Relaxed structures from a DFT study of an adlayer of PF3 on Si-terminated MnP-type RhSi(011) (axes b < a < c)

They can include metastable forms and reference structures, such as a clean host or a free molecule. Learned potentials proposed many of the starting structures, and made any amorphous part.

A slab (F9P3Rh48Si48), relaxed in rev-vdW-DF2 with the first 48 atoms held:
108
Lattice="13.2151 0 0 -5.5688 11.9845 0 0 0 25" pbc="T T F"
Si 12.645 1.027 6
Si 5.431 1.414 6
Si 7.949 4.023 6
Si 0.735 4.41 6
Si 3.253 7.019 6
Si 9.255 7.406 6
Si -1.443 10.016 6
Si 4.559 10.403 6
Rh 10.353 0.718 6.726
Rh 1.421 2.201 6.726
Rh 5.657 3.714 6.726
Rh 9.94 5.197 6.726
Rh 0.961 6.71 6.726
Rh 5.244 8.194 6.726
Rh -3.735 9.707 6.726
Rh 0.548 11.19 6.726
Rh 3.475 0.243 6.992
Rh 7.711 1.756 6.992
Rh -1.221 3.239 6.992
Rh 3.015 4.752 6.992
Rh 7.298 6.235 6.992
Rh -1.681 7.748 6.992
Rh 2.602 9.231 6.992
Rh 6.838 10.744 6.992
Si 3.701 2.543 7.718
Si 9.702 2.93 7.718
Si -0.995 5.539 7.718
Si 5.006 5.926 7.718
Si 7.524 8.535 7.718
Si 0.31 8.922 7.718
Si 2.828 11.531 7.718
Si -4.386 11.918 7.718
Si 0.161 2.173 8.795
Si 6.162 2.559 8.795
Si 8.68 5.169 8.795
Si 1.466 5.556 8.795
Si 3.984 8.165 8.795
Si -3.23 8.552 8.795
Si -0.712 11.161 8.795
Si 5.289 11.548 8.795
Rh 6.848 0.35 9.521
Rh 11.084 1.863 9.521
Rh 2.152 3.346 9.521
Rh 6.388 4.859 9.521
Rh -2.544 6.343 9.521
Rh 1.692 7.856 9.521
Rh 5.975 9.339 9.521
Rh -3.004 10.852 9.521
Rh 4.216 1.395 9.728
Rh 8.446 2.918 9.738
Rh -0.48 4.395 9.733
Rh 3.75 5.911 9.73
Rh 8.046 7.388 9.737
Rh -0.946 8.906 9.74
Rh 3.344 10.386 9.732
Rh 7.571 11.901 9.732
Si 9.129 0.703 10.467
Si 1.896 1.095 10.529
Si 4.433 3.701 10.459
Si 10.42 4.095 10.535
Si -0.263 6.698 10.479
Si 5.754 7.075 10.49
Si 8.253 9.694 10.472
Si 1.027 10.082 10.528
Si 5.617 0.422 11.636
Si 11.74 0.791 11.632
Si 0.916 3.428 11.642
Si 7.045 3.792 11.641
Si 2.327 6.782 11.648
Si 4.745 9.437 11.648
Si -2.353 9.77 11.634
Si 9.457 6.43 11.651
Rh 3.301 0.167 12.249
Rh 3.019 4.556 12.247
Rh 7.715 1.565 12.254
Rh -1.392 3.167 12.265
Rh 7.155 6.155 12.291
Rh -1.669 7.562 12.277
Rh 2.427 9.168 12.257
Rh 6.847 10.566 12.261
Rh 5.038 2.618 12.457
Rh 0.337 5.62 12.486
Rh 4.543 7.153 12.513
Rh 8.851 8.62 12.476
Rh 4.162 11.619 12.481
Rh 0.684 1.179 12.805
Rh 9.209 4.175 12.805
Rh -0.194 10.161 12.796
Si 9.948 1.924 13.018
Si 2.762 2.343 13.042
Si 5.239 4.933 12.999
Si -4.141 10.911 13.022
Si -1.929 5.342 13.074
Si 0.581 7.912 13.06
Si 6.543 8.339 13.055
Si 1.887 11.334 13.062
P 0.011 1.399 14.916
P 8.539 4.37 14.919
P -0.875 10.401 14.901
F 11.791 0.968 15.438
F 7.105 3.928 15.432
F -2.311 9.973 15.424
F -0.834 11.843 15.549
F 0.055 2.834 15.579
F 8.574 5.801 15.593
F 0.853 0.646 16.031
F 9.382 3.613 16.029
F -0.038 9.662 16.03

A slab (F9P3Rh48Si48), relaxed in rev-vdW-DF2 with the first 48 atoms held:
108
Lattice="13.2151 0 0 -5.5688 11.9845 0 0 0 25" pbc="T T F"
Si 12.645 1.027 6
Si 5.431 1.414 6
Si 7.949 4.023 6
Si 0.735 4.41 6
Si 3.253 7.019 6
Si 9.255 7.406 6
Si -1.443 10.016 6
Si 4.559 10.403 6
Rh 10.353 0.718 6.726
Rh 1.421 2.201 6.726
Rh 5.657 3.714 6.726
Rh 9.94 5.197 6.726
Rh 0.961 6.71 6.726
Rh 5.244 8.194 6.726
Rh -3.735 9.707 6.726
Rh 0.548 11.19 6.726
Rh 3.475 0.243 6.992
Rh 7.711 1.756 6.992
Rh -1.221 3.239 6.992
Rh 3.015 4.752 6.992
Rh 7.298 6.235 6.992
Rh -1.681 7.748 6.992
Rh 2.602 9.231 6.992
Rh 6.838 10.744 6.992
Si 3.701 2.543 7.718
Si 9.702 2.93 7.718
Si -0.995 5.539 7.718
Si 5.006 5.926 7.718
Si 7.524 8.535 7.718
Si 0.31 8.922 7.718
Si 2.828 11.531 7.718
Si -4.386 11.918 7.718
Si 0.161 2.173 8.795
Si 6.162 2.559 8.795
Si 8.68 5.169 8.795
Si 1.466 5.556 8.795
Si 3.984 8.165 8.795
Si -3.23 8.552 8.795
Si -0.712 11.161 8.795
Si 5.289 11.548 8.795
Rh 6.848 0.35 9.521
Rh 11.084 1.863 9.521
Rh 2.152 3.346 9.521
Rh 6.388 4.859 9.521
Rh -2.544 6.343 9.521
Rh 1.692 7.856 9.521
Rh 5.975 9.339 9.521
Rh -3.004 10.852 9.521
Rh 4.215 1.399 9.733
Rh 8.446 2.915 9.73
Rh -0.473 4.392 9.738
Rh 3.749 5.909 9.739
Rh 8.04 7.39 9.732
Rh -0.948 8.905 9.732
Rh 3.343 10.384 9.729
Rh 7.573 11.906 9.738
Si 9.129 0.705 10.459
Si 1.9 1.099 10.535
Si 4.432 3.702 10.479
Si 10.45 4.078 10.49
Si -0.267 6.699 10.472
Si 5.722 7.085 10.528
Si 8.256 9.691 10.467
Si 1.024 10.083 10.529
Si 5.612 0.432 11.642
Si 11.741 0.795 11.641
Si 7.023 3.786 11.648
Si 9.441 6.441 11.648
Si 2.342 6.774 11.634
Si 4.744 9.41 11.636
Si -2.348 9.779 11.632
Si 0.938 3.434 11.651
Rh 7.715 1.56 12.247
Rh 3.304 0.171 12.265
Rh -1.365 3.159 12.292
Rh 3.028 4.566 12.278
Rh 7.123 6.172 12.257
Rh -1.672 7.57 12.261
Rh 2.428 9.155 12.251
Rh 6.843 10.554 12.254
Rh 5.033 2.624 12.486
Rh 9.239 4.157 12.512
Rh 0.332 5.624 12.476
Rh 8.858 8.623 12.482
Rh 4.165 11.606 12.456
Rh 0.69 1.179 12.805
Rh 4.503 7.165 12.795
Rh -0.189 10.168 12.803
Si 9.935 1.937 12.999
Si 0.555 7.914 13.024
Si -4.139 10.912 13.019
Si 1.889 11.332 13.041
Si 2.766 2.346 13.073
Si 5.278 4.915 13.06
Si -1.976 5.343 13.056
Si 6.583 8.337 13.062
P 0.019 1.37 14.92
P 3.829 7.397 14.904
P -0.859 10.388 14.916
F 11.803 0.916 15.433
F 2.399 6.957 15.432
F -2.29 9.951 15.442
F 0.043 2.8 15.595
F 3.86 8.839 15.554
F -0.818 11.824 15.578
F 0.868 0.618 16.029
F 4.678 6.665 16.027
F -0.01 9.64 16.029

A slab (F9P3Rh48Si48), relaxed in rev-vdW-DF2 with the first 48 atoms held:
108
Lattice="13.2151 0 0 -5.5688 11.9845 0 0 0 25" pbc="T T F"
Si 12.645 1.027 6
Si 5.431 1.414 6
Si 7.949 4.023 6
Si 0.735 4.41 6
Si 3.253 7.019 6
Si 9.255 7.406 6
Si -1.443 10.016 6
Si 4.559 10.403 6
Rh 10.353 0.718 6.726
Rh 1.421 2.201 6.726
Rh 5.657 3.714 6.726
Rh 9.94 5.197 6.726
Rh 0.961 6.71 6.726
Rh 5.244 8.194 6.726
Rh -3.735 9.707 6.726
Rh 0.548 11.19 6.726
Rh 3.475 0.243 6.992
Rh 7.711 1.756 6.992
Rh -1.221 3.239 6.992
Rh 3.015 4.752 6.992
Rh 7.298 6.235 6.992
Rh -1.681 7.748 6.992
Rh 2.602 9.231 6.992
Rh 6.838 10.744 6.992
Si 3.701 2.543 7.718
Si 9.702 2.93 7.718
Si -0.995 5.539 7.718
Si 5.006 5.926 7.718
Si 7.524 8.535 7.718
Si 0.31 8.922 7.718
Si 2.828 11.531 7.718
Si -4.386 11.918 7.718
Si 0.161 2.173 8.795
Si 6.162 2.559 8.795
Si 8.68 5.169 8.795
Si 1.466 5.556 8.795
Si 3.984 8.165 8.795
Si -3.23 8.552 8.795
Si -0.712 11.161 8.795
Si 5.289 11.548 8.795
Rh 6.848 0.35 9.521
Rh 11.084 1.863 9.521
Rh 2.152 3.346 9.521
Rh 6.388 4.859 9.521
Rh -2.544 6.343 9.521
Rh 1.692 7.856 9.521
Rh 5.975 9.339 9.521
Rh -3.004 10.852 9.521
Rh 4.216 1.4 9.736
Rh 8.444 2.917 9.729
Rh -0.474 4.392 9.729
Rh 3.749 5.913 9.74
Rh 8.038 7.394 9.743
Rh -0.948 8.908 9.728
Rh 3.348 10.383 9.733
Rh 7.581 11.906 9.748
Si 9.125 0.705 10.466
Si 1.905 1.1 10.519
Si 4.436 3.703 10.483
Si 10.446 4.079 10.469
Si -0.266 6.702 10.468
Si 5.72 7.09 10.536
Si 8.276 9.675 10.521
Si 1.058 10.072 10.483
Si 11.724 0.775 11.631
Si 0.937 3.445 11.642
Si 7.008 3.796 11.644
Si 9.417 6.471 11.633
Si 2.348 6.792 11.643
Si 4.751 9.425 11.64
Si -2.387 9.781 11.636
Si 5.608 0.46 11.653
Rh 3.291 0.184 12.265
Rh 7.716 1.577 12.251
Rh -1.373 3.154 12.257
Rh 3.027 4.582 12.275
Rh 7.119 6.186 12.267
Rh -1.692 7.572 12.263
Rh 2.455 9.155 12.287
Rh 6.87 10.543 12.267
Rh 5.028 2.639 12.506
Rh 9.228 4.167 12.487
Rh 0.329 5.629 12.473
Rh -0.164 10.152 12.497
Rh 4.157 11.611 12.471
Rh 0.675 1.184 12.783
Rh 4.507 7.169 12.837
Rh 8.875 8.601 12.821
Si 9.928 1.945 12.996
Si -1.975 5.327 12.994
Si 0.538 7.939 13.004
Si 1.841 11.338 13.036
Si 2.759 2.358 13.061
Si 5.276 4.922 13.086
Si 6.545 8.352 13.087
Si -4.13 10.953 13.051
P -0.005 1.411 14.888
P 3.801 7.4 14.928
P 9.397 8.062 14.907
F 11.775 0.984 15.41
F 9.604 6.576 15.418
F 2.364 6.956 15.432
F 0.044 2.847 15.548
F -2.526 8.697 15.56
F 3.822 8.84 15.581
F 0.832 0.658 16.006
F 8.374 8.507 16.034
F 4.633 6.665 16.06

A slab (F12P4Rh48Si48), relaxed in rev-vdW-DF2 with the first 48 atoms held:
112
Lattice="13.2151 0 0 -5.5688 11.9845 0 0 0 25" pbc="T T F"
Si 12.645 1.027 6
Si 5.431 1.414 6
Si 7.949 4.023 6
Si 0.735 4.41 6
Si 3.253 7.019 6
Si 9.255 7.406 6
Si -1.443 10.016 6
Si 4.559 10.403 6
Rh 10.353 0.718 6.726
Rh 1.421 2.201 6.726
Rh 5.657 3.714 6.726
Rh 9.94 5.197 6.726
Rh 0.961 6.71 6.726
Rh 5.244 8.194 6.726
Rh -3.735 9.707 6.726
Rh 0.548 11.19 6.726
Rh 3.475 0.243 6.992
Rh 7.711 1.756 6.992
Rh -1.221 3.239 6.992
Rh 3.015 4.752 6.992
Rh 7.298 6.235 6.992
Rh -1.681 7.748 6.992
Rh 2.602 9.231 6.992
Rh 6.838 10.744 6.992
Si 3.701 2.543 7.718
Si 9.702 2.93 7.718
Si -0.995 5.539 7.718
Si 5.006 5.926 7.718
Si 7.524 8.535 7.718
Si 0.31 8.922 7.718
Si 2.828 11.531 7.718
Si -4.386 11.918 7.718
Si 0.161 2.173 8.795
Si 6.162 2.559 8.795
Si 8.68 5.169 8.795
Si 1.466 5.556 8.795
Si 3.984 8.165 8.795
Si -3.23 8.552 8.795
Si -0.712 11.161 8.795
Si 5.289 11.548 8.795
Rh 6.848 0.35 9.521
Rh 11.084 1.863 9.521
Rh 2.152 3.346 9.521
Rh 6.388 4.859 9.521
Rh -2.544 6.343 9.521
Rh 1.692 7.856 9.521
Rh 5.975 9.339 9.521
Rh -3.004 10.852 9.521
Rh 4.216 1.397 9.733
Rh 8.446 2.913 9.735
Rh -0.48 4.394 9.733
Rh 3.75 5.909 9.735
Rh 8.039 7.39 9.733
Rh -0.946 8.905 9.735
Rh 3.343 10.386 9.733
Rh 7.573 11.901 9.735
Si 9.128 0.704 10.464
Si 1.898 1.095 10.534
Si 4.432 3.7 10.464
Si 10.418 4.091 10.534
Si -0.264 6.696 10.464
Si 5.722 7.088 10.534
Si 8.255 9.692 10.464
Si 1.026 10.084 10.534
Si 5.619 0.421 11.639
Si 11.741 0.785 11.632
Si 0.922 3.417 11.639
Si 7.045 3.781 11.632
Si 9.442 6.413 11.639
Si 2.349 6.777 11.632
Si 4.745 9.409 11.639
Si -2.347 9.773 11.632
Rh 3.305 0.166 12.261
Rh 7.718 1.561 12.256
Rh -1.391 3.163 12.261
Rh 3.022 4.557 12.256
Rh 7.128 6.159 12.261
Rh -1.674 7.553 12.256
Rh 2.432 9.155 12.261
Rh 6.845 10.549 12.256
Rh 5.036 2.617 12.464
Rh 0.34 5.613 12.463
Rh 8.859 8.609 12.463
Rh 4.163 11.605 12.464
Rh 0.683 1.172 12.803
Rh 9.202 4.168 12.803
Rh 4.506 7.165 12.804
Rh -0.189 10.161 12.804
Si 9.949 1.915 13.017
Si 5.253 4.912 13.017
Si 0.557 7.907 13.017
Si -4.139 10.903 13.016
Si 2.763 2.341 13.061
Si -1.933 5.337 13.062
Si 6.586 8.333 13.062
Si 1.89 11.329 13.062
P 0.014 1.385 14.919
P 8.53 4.384 14.917
P 3.834 7.38 14.918
P -0.862 10.377 14.919
F 11.797 0.949 15.441
F 7.098 3.95 15.439
F 2.402 6.942 15.44
F -2.293 9.939 15.441
F 0.054 2.82 15.58
F 8.571 5.821 15.576
F 3.87 8.817 15.576
F -0.824 11.814 15.577
F 0.86 0.635 16.03
F 9.376 3.635 16.03
F 4.682 6.635 16.032
F -0.014 9.631 16.032

A slab (F12P4Rh48Si48), relaxed in rev-vdW-DF2 with the first 48 atoms held:
112
Lattice="13.2151 0 0 -5.5688 11.9845 0 0 0 25" pbc="T T F"
Si 12.645 1.027 6
Si 5.431 1.414 6
Si 7.949 4.023 6
Si 0.735 4.41 6
Si 3.253 7.019 6
Si 9.255 7.406 6
Si -1.443 10.016 6
Si 4.559 10.403 6
Rh 10.353 0.718 6.726
Rh 1.421 2.201 6.726
Rh 5.657 3.714 6.726
Rh 9.94 5.197 6.726
Rh 0.961 6.71 6.726
Rh 5.244 8.194 6.726
Rh -3.735 9.707 6.726
Rh 0.548 11.19 6.726
Rh 3.475 0.243 6.992
Rh 7.711 1.756 6.992
Rh -1.221 3.239 6.992
Rh 3.015 4.752 6.992
Rh 7.298 6.235 6.992
Rh -1.681 7.748 6.992
Rh 2.602 9.231 6.992
Rh 6.838 10.744 6.992
Si 3.701 2.543 7.718
Si 9.702 2.93 7.718
Si -0.995 5.539 7.718
Si 5.006 5.926 7.718
Si 7.524 8.535 7.718
Si 0.31 8.922 7.718
Si 2.828 11.531 7.718
Si -4.386 11.918 7.718
Si 0.161 2.173 8.795
Si 6.162 2.559 8.795
Si 8.68 5.169 8.795
Si 1.466 5.556 8.795
Si 3.984 8.165 8.795
Si -3.23 8.552 8.795
Si -0.712 11.161 8.795
Si 5.289 11.548 8.795
Rh 6.848 0.35 9.521
Rh 11.084 1.863 9.521
Rh 2.152 3.346 9.521
Rh 6.388 4.859 9.521
Rh -2.544 6.343 9.521
Rh 1.692 7.856 9.521
Rh 5.975 9.339 9.521
Rh -3.004 10.852 9.521
Rh 4.214 1.397 9.725
Rh 8.446 2.917 9.736
Rh -0.479 4.401 9.746
Rh 3.75 5.911 9.727
Rh 8.045 7.388 9.739
Rh -0.938 8.904 9.745
Rh 3.344 10.388 9.734
Rh 7.572 11.902 9.731
Si 9.132 0.706 10.467
Si 1.891 1.097 10.522
Si 4.433 3.703 10.46
Si 10.416 4.096 10.542
Si -0.242 6.678 10.517
Si 5.755 7.074 10.489
Si 8.253 9.691 10.467
Si 1.03 10.086 10.519
Si 5.618 0.436 11.629
Si 11.735 0.797 11.627
Si 0.9 3.44 11.633
Si 7.047 3.8 11.642
Si 9.453 6.421 11.646
Si 2.32 6.788 11.63
Si 4.746 9.439 11.649
Si -2.357 9.754 11.62
Rh 3.297 0.164 12.23
Rh 7.718 1.58 12.253
Rh -1.394 3.182 12.269
Rh 3.006 4.567 12.254
Rh 7.156 6.157 12.302
Rh -1.646 7.542 12.266
Rh 2.424 9.178 12.261
Rh 6.851 10.566 12.251
Rh 5.029 2.623 12.463
Rh 4.538 7.151 12.506
Rh 8.854 8.61 12.472
Rh 4.162 11.624 12.482
Rh 0.673 1.171 12.813
Rh 9.207 4.176 12.843
Rh 0.371 5.603 12.809
Rh -0.202 10.177 12.787
Si 9.947 1.926 13.036
Si 2.752 2.329 13.009
Si 5.239 4.934 13.002
Si 0.565 7.964 13.028
Si -4.135 10.903 13.005
Si -1.96 5.35 13.106
Si 6.541 8.34 13.053
Si 1.886 11.348 13.053
P -0.064 1.175 14.922
P 8.508 4.369 14.942
P 1.075 5.244 14.886
P -0.891 10.421 14.89
F 12.015 0.173 15.386
F 7.07 3.919 15.436
F 2.209 6.213 15.415
F -2.332 10.008 15.412
F 1.686 3.901 15.476
F -0.834 11.861 15.539
F -0.678 2.47 15.599
F 8.528 5.799 15.615
F -0.063 9.668 16.014
F 0.99 0.838 16.055
F 9.34 3.614 16.06
F 0.035 5.506 16.053

A slab (F12P4Rh48Si48), relaxed in rev-vdW-DF2 with the first 48 atoms held:
112
Lattice="13.2151 0 0 -5.5688 11.9845 0 0 0 25" pbc="T T F"
Si 12.645 1.027 6
Si 5.431 1.414 6
Si 7.949 4.023 6
Si 0.735 4.41 6
Si 3.253 7.019 6
Si 9.255 7.406 6
Si -1.443 10.016 6
Si 4.559 10.403 6
Rh 10.353 0.718 6.726
Rh 1.421 2.201 6.726
Rh 5.657 3.714 6.726
Rh 9.94 5.197 6.726
Rh 0.961 6.71 6.726
Rh 5.244 8.194 6.726
Rh -3.735 9.707 6.726
Rh 0.548 11.19 6.726
Rh 3.475 0.243 6.992
Rh 7.711 1.756 6.992
Rh -1.221 3.239 6.992
Rh 3.015 4.752 6.992
Rh 7.298 6.235 6.992
Rh -1.681 7.748 6.992
Rh 2.602 9.231 6.992
Rh 6.838 10.744 6.992
Si 3.701 2.543 7.718
Si 9.702 2.93 7.718
Si -0.995 5.539 7.718
Si 5.006 5.926 7.718
Si 7.524 8.535 7.718
Si 0.31 8.922 7.718
Si 2.828 11.531 7.718
Si -4.386 11.918 7.718
Si 0.161 2.173 8.795
Si 6.162 2.559 8.795
Si 8.68 5.169 8.795
Si 1.466 5.556 8.795
Si 3.984 8.165 8.795
Si -3.23 8.552 8.795
Si -0.712 11.161 8.795
Si 5.289 11.548 8.795
Rh 6.848 0.35 9.521
Rh 11.084 1.863 9.521
Rh 2.152 3.346 9.521
Rh 6.388 4.859 9.521
Rh -2.544 6.343 9.521
Rh 1.692 7.856 9.521
Rh 5.975 9.339 9.521
Rh -3.004 10.852 9.521
Rh 4.214 1.397 9.73
Rh 8.454 2.916 9.742
Rh -0.48 4.397 9.733
Rh 3.75 5.913 9.73
Rh 8.047 7.391 9.735
Rh -0.947 8.905 9.739
Rh 3.344 10.393 9.743
Rh 7.572 11.902 9.734
Si 9.153 0.685 10.513
Si 1.896 1.094 10.528
Si 4.433 3.7 10.458
Si 10.422 4.099 10.524
Si -0.261 6.699 10.48
Si 5.754 7.075 10.475
Si 8.252 9.698 10.476
Si 1.022 10.084 10.53
Si 5.608 0.424 11.625
Si 11.722 0.785 11.631
Si 0.919 3.438 11.636
Si 7.041 3.777 11.628
Si 9.459 6.439 11.647
Si 2.316 6.789 11.644
Si 4.729 9.459 11.628
Si -2.354 9.778 11.636
Rh 7.741 1.549 12.245
Rh 3.025 4.564 12.249
Rh 3.301 0.17 12.257
Rh -1.395 3.17 12.258
Rh 7.154 6.149 12.27
Rh -1.667 7.573 12.278
Rh 2.42 9.18 12.253
Rh 6.834 10.574 12.275
Rh 5.044 2.615 12.457
Rh 0.334 5.623 12.49
Rh 4.537 7.16 12.491
Rh 8.848 8.627 12.482
Rh 0.68 1.193 12.797
Rh 9.202 4.176 12.798
Rh -0.199 10.159 12.834
Rh 4.174 11.58 12.825
Si 9.943 1.951 13.019
Si 2.768 2.35 13.025
Si 5.241 4.936 12.994
Si 6.549 8.321 13.014
Si -4.148 10.92 13.037
Si -1.933 5.349 13.063
Si 0.581 7.912 13.081
Si 1.835 11.35 13.068
P 0.095 1.634 14.905
P 8.523 4.38 14.906
P -0.903 10.413 14.923
P 4.518 10.884 14.909
F 7.09 3.935 15.416
F 4.096 9.424 15.351
F -2.341 9.984 15.438
F 11.835 1.629 15.499
F 0.509 3.061 15.455
F 8.554 5.814 15.571
F 5.95 10.872 15.583
F -0.87 11.86 15.559
F 9.366 3.629 16.019
F 0.77 0.78 16.057
F -0.07 9.684 16.059
F 3.766 11.678 16.052

A slab (F15P5Rh48Si48), relaxed in rev-vdW-DF2 with the first 48 atoms held:
116
Lattice="13.2151 0 0 -5.5688 11.9845 0 0 0 25" pbc="T T F"
Si 12.645 1.027 6
Si 5.431 1.414 6
Si 7.949 4.023 6
Si 0.735 4.41 6
Si 3.253 7.019 6
Si 9.255 7.406 6
Si -1.443 10.016 6
Si 4.559 10.403 6
Rh 10.353 0.718 6.726
Rh 1.421 2.201 6.726
Rh 5.657 3.714 6.726
Rh 9.94 5.197 6.726
Rh 0.961 6.71 6.726
Rh 5.244 8.194 6.726
Rh -3.735 9.707 6.726
Rh 0.548 11.19 6.726
Rh 3.475 0.243 6.992
Rh 7.711 1.756 6.992
Rh -1.221 3.239 6.992
Rh 3.015 4.752 6.992
Rh 7.298 6.235 6.992
Rh -1.681 7.748 6.992
Rh 2.602 9.231 6.992
Rh 6.838 10.744 6.992
Si 3.701 2.543 7.718
Si 9.702 2.93 7.718
Si -0.995 5.539 7.718
Si 5.006 5.926 7.718
Si 7.524 8.535 7.718
Si 0.31 8.922 7.718
Si 2.828 11.531 7.718
Si -4.386 11.918 7.718
Si 0.161 2.173 8.795
Si 6.162 2.559 8.795
Si 8.68 5.169 8.795
Si 1.466 5.556 8.795
Si 3.984 8.165 8.795
Si -3.23 8.552 8.795
Si -0.712 11.161 8.795
Si 5.289 11.548 8.795
Rh 6.848 0.35 9.521
Rh 11.084 1.863 9.521
Rh 2.152 3.346 9.521
Rh 6.388 4.859 9.521
Rh -2.544 6.343 9.521
Rh 1.692 7.856 9.521
Rh 5.975 9.339 9.521
Rh -3.004 10.852 9.521
Rh 4.22 1.404 9.74
Rh 8.446 2.914 9.737
Rh -0.483 4.392 9.732
Rh 3.759 5.904 9.731
Rh 8.04 7.392 9.732
Rh -0.946 8.908 9.73
Rh 3.343 10.389 9.729
Rh 7.574 11.902 9.736
Si -0.264 6.695 10.446
Si 9.121 0.707 10.471
Si 1.898 1.095 10.528
Si 4.463 3.677 10.508
Si 10.416 4.09 10.53
Si 5.722 7.092 10.527
Si 8.26 9.693 10.467
Si 1.018 10.091 10.536
Si 5.605 0.435 11.649
Si 11.73 0.786 11.633
Si 0.904 3.411 11.618
Si 7.026 3.777 11.636
Si 9.443 6.42 11.633
Si 2.365 6.766 11.606
Si 4.75 9.422 11.633
Si -2.343 9.787 11.636
Rh 3.304 0.187 12.246
Rh 3.04 4.547 12.224
Rh -1.67 7.557 12.233
Rh 2.437 9.155 12.239
Rh 7.701 1.573 12.275
Rh -1.395 3.158 12.264
Rh 7.127 6.168 12.257
Rh 6.848 10.56 12.256
Rh 0.345 5.601 12.443
Rh 8.863 8.614 12.471
Rh 4.151 11.611 12.473
Rh 0.67 1.161 12.833
Rh 5.036 2.6 12.811
Rh 9.203 4.178 12.79
Rh 4.506 7.178 12.811
Rh -0.197 10.134 12.836
Si 9.939 1.92 13.032
Si 2.696 2.361 13.044
Si 5.239 4.957 12.998
Si -1.921 5.341 13.036
Si 0.579 7.889 12.957
Si -4.132 10.905 13.033
Si 1.874 11.315 13.048
Si 6.588 8.345 13.057
P -0.025 1.384 14.93
P 8.664 4.594 14.912
P 3.81 7.406 14.914
P 5.227 2.133 14.978
P -0.829 9.927 14.98
F 11.754 0.949 15.44
F 2.369 6.976 15.418
F 7.201 4.549 15.525
F 9.058 6.023 15.468
F -2.249 10.363 15.53
F 4.318 1.017 15.64
F 0.011 2.821 15.586
F 3.842 8.847 15.564
F 6.589 1.724 15.67
F -0.816 8.487 15.653
F 0.812 0.637 16.048
F 4.817 3.298 15.966
F 9.375 3.74 16.042
F 4.64 6.664 16.04
F 0.069 10.638 16.069

A slab (F15P5Rh48Si48), relaxed in rev-vdW-DF2 with the first 48 atoms held:
116
Lattice="13.2151 0 0 -5.5688 11.9845 0 0 0 25" pbc="T T F"
Si 12.645 1.027 6
Si 5.431 1.414 6
Si 7.949 4.023 6
Si 0.735 4.41 6
Si 3.253 7.019 6
Si 9.255 7.406 6
Si -1.443 10.016 6
Si 4.559 10.403 6
Rh 10.353 0.718 6.726
Rh 1.421 2.201 6.726
Rh 5.657 3.714 6.726
Rh 9.94 5.197 6.726
Rh 0.961 6.71 6.726
Rh 5.244 8.194 6.726
Rh -3.735 9.707 6.726
Rh 0.548 11.19 6.726
Rh 3.475 0.243 6.992
Rh 7.711 1.756 6.992
Rh -1.221 3.239 6.992
Rh 3.015 4.752 6.992
Rh 7.298 6.235 6.992
Rh -1.681 7.748 6.992
Rh 2.602 9.231 6.992
Rh 6.838 10.744 6.992
Si 3.701 2.543 7.718
Si 9.702 2.93 7.718
Si -0.995 5.539 7.718
Si 5.006 5.926 7.718
Si 7.524 8.535 7.718
Si 0.31 8.922 7.718
Si 2.828 11.531 7.718
Si -4.386 11.918 7.718
Si 0.161 2.173 8.795
Si 6.162 2.559 8.795
Si 8.68 5.169 8.795
Si 1.466 5.556 8.795
Si 3.984 8.165 8.795
Si -3.23 8.552 8.795
Si -0.712 11.161 8.795
Si 5.289 11.548 8.795
Rh 6.848 0.35 9.521
Rh 11.084 1.863 9.521
Rh 2.152 3.346 9.521
Rh 6.388 4.859 9.521
Rh -2.544 6.343 9.521
Rh 1.692 7.856 9.521
Rh 5.975 9.339 9.521
Rh -3.004 10.852 9.521
Rh 4.216 1.4 9.732
Rh 8.446 2.916 9.73
Rh -0.481 4.396 9.729
Rh 3.751 5.909 9.736
Rh 8.043 7.396 9.741
Rh -0.946 8.906 9.738
Rh 3.34 10.385 9.732
Rh 7.582 11.896 9.732
Si 9.128 0.703 10.446
Si 1.899 1.1 10.526
Si 4.437 3.7 10.467
Si 10.409 4.098 10.537
Si -0.271 6.699 10.471
Si 5.721 7.088 10.529
Si 8.285 9.669 10.507
Si 1.024 10.082 10.53
Si 5.619 0.427 11.633
Si 11.757 0.773 11.606
Si 0.926 3.429 11.633
Si 7.049 3.794 11.635
Si 9.427 6.425 11.649
Si 2.338 6.778 11.632
Si 4.727 9.402 11.618
Si -2.366 9.768 11.635
Rh 7.721 1.564 12.233
Rh -1.387 3.162 12.239
Rh 7.127 6.179 12.247
Rh 6.863 10.538 12.224
Rh 3.304 0.174 12.256
Rh 3.025 4.567 12.255
Rh -1.692 7.563 12.274
Rh 2.428 9.149 12.263
Rh 4.168 11.593 12.442
Rh 5.039 2.622 12.471
Rh 0.327 5.617 12.472
Rh 0.682 1.184 12.81
Rh 9.194 4.14 12.837
Rh 4.492 7.153 12.835
Rh 8.858 8.59 12.81
Rh -0.19 10.168 12.789
Si 9.97 1.896 12.957
Si 5.26 4.912 13.033
Si -1.95 5.322 13.049
Si 0.547 7.911 13.031
Si 6.519 8.352 13.046
Si -4.153 10.948 12.996
Si 1.901 11.333 13.036
Si 2.764 2.352 13.057
P -0.014 1.407 14.913
P 3.793 7.375 14.93
P -0.735 10.577 14.91
P 8.558 3.925 14.98
P 9.057 8.117 14.974
F 11.758 0.98 15.414
F 2.358 6.929 15.436
F 5.24 0.014 15.477
F 7.14 4.366 15.531
F -2.202 10.545 15.516
F 8.559 2.48 15.642
F 0.022 2.845 15.569
F 8.159 6.99 15.631
F 3.815 8.814 15.583
F -2.792 7.715 15.662
F 0.812 0.657 16.037
F 8.639 9.273 15.968
F -0.04 9.709 16.04
F 9.461 4.62 16.076
F 4.633 6.637 16.052
